Relaxed structures: P4/nmm PrOCl(001) on P4mm BaTiO3(100)

1 cell of PrOCl(001) on 1 of BaTiO3(100), with [010] along [010]; the film is strained by −0.7% and −2.3% in the plane and +1.9% along its normal. The learned potential PET-MAD placed the film on the substrate, for up to three pairs of terminations. DFT then relaxed up to 6 Å on each side of the interface, with the rest of the substrate held and the rest of the film rigid, and the same atoms of each slab alone.

The interface (5 Ba, 6 Cl, 21 O, 6 Pr and 5 Ti atoms), relaxed in r2SCAN+rVV10:
43
Lattice="3.9762 0 0 0 4.0379 0 0 0 53.76" pbc="T T F"
O 1.981 1.968 7.118
Ba 0.01 0.02 7.164
O 3.968 1.98 9.029
Ti 2.004 2.074 9.011
O 1.986 3.969 9.021
Ba 0.004 0.014 11.069
O 1.986 1.972 11.059
O 0 1.974 13.029
Ti 1.988 2.087 13.029
O 1.988 3.953 13.029
Ba 0 0.013 15.017
O 1.988 1.974 15.017
O 0 1.974 17.005
Ti 1.988 2.087 17.005
O 1.988 3.953 17.005
Ba 0 0.013 18.994
O 1.988 1.974 18.994
O 0.043 1.971 20.978
Ti 1.926 2.099 20.965
O 2.003 3.943 20.977
Ba 3.956 0.013 23.035
O 2.016 1.965 22.965
Ti 1.906 2.106 24.859
O 0.086 1.946 24.958
O 2.023 3.901 24.956
Cl 2.117 1.85 27.464
Pr 0.132 3.87 28.742
O 0.13 1.853 29.972
O 2.119 3.873 29.987
Pr 2.119 1.853 31.209
Cl 0.132 3.873 32.553
Cl 2.12 1.853 34.33
Pr 0.132 3.872 35.678
O 0.132 1.853 36.903
O 2.12 3.873 36.91
Pr 2.12 1.854 38.136
Cl 0.132 3.873 39.484
Cl 2.12 1.853 41.261
Pr 0.133 3.873 42.65
O 0.136 1.854 43.896
O 2.124 3.873 43.904
Pr 2.121 1.853 45.155
Cl 0.132 3.874 46.6

The strained slab of P4/nmm PrOCl(001) alone (6 Cl, 6 O and 6 Pr atoms), relaxed in r2SCAN+rVV10:
18
Lattice="3.9762 0 0 0 4.0379 0 0 0 33.6" pbc="T T F"
Cl 2.125 1.86 7.205
Pr 0.137 3.878 8.635
O 0.137 1.859 9.857
O 2.126 3.878 9.872
Pr 2.126 1.859 11.094
Cl 0.137 3.878 12.445
Cl 2.125 1.858 14.222
Pr 0.137 3.877 15.569
O 0.138 1.858 16.795
O 2.125 3.878 16.801
Pr 2.126 1.859 18.027
Cl 0.137 3.878 19.376
Cl 2.125 1.858 21.152
Pr 0.138 3.878 22.541
O 0.141 1.859 23.788
O 2.13 3.878 23.796
Pr 2.126 1.859 25.047
Cl 0.137 3.879 26.492

The interface (5 Ba, 6 Cl, 21 O, 6 Pr and 5 Ti atoms), relaxed in r2SCAN+rVV10:
43
Lattice="3.9762 0 0 0 4.0379 0 0 0 53.76" pbc="T T F"
O 0.096 1.929 6.675
O 2.035 3.887 6.697
Ti 1.912 2.096 6.807
Ba 3.957 0.009 8.608
O 2.011 1.966 8.687
O 0.048 1.962 10.675
Ti 1.919 2.101 10.693
O 2.007 3.935 10.677
Ba 0 0.013 12.661
O 1.988 1.974 12.661
O 0 1.974 14.649
Ti 1.988 2.087 14.649
O 1.988 3.953 14.649
Ba 0 0.013 16.637
O 1.988 1.974 16.637
O 0 1.974 18.625
Ti 1.988 2.087 18.625
O 1.988 3.953 18.625
Ba 3.975 0.01 20.588
O 1.989 1.974 20.605
O 0.003 1.986 22.622
Ti 1.98 2.069 22.645
O 1.988 3.972 22.626
Ba 3.972 0.011 24.484
O 1.989 1.974 24.554
Cl 3.942 3.972 27.776
Pr 1.954 1.954 29.141
O 3.942 1.954 30.38
O 1.954 3.973 30.365
Pr 3.942 3.972 31.602
Cl 1.953 1.953 32.95
Cl 3.941 3.971 34.727
Pr 1.953 1.953 36.075
O 3.941 1.954 37.307
O 1.953 3.971 37.3
Pr 3.941 3.972 38.533
Cl 1.953 1.953 39.881
Cl 3.941 3.971 41.658
Pr 1.954 1.953 43.047
O 3.945 1.954 44.301
O 1.957 3.973 44.293
Pr 3.942 3.972 45.553
Cl 1.953 1.954 46.997
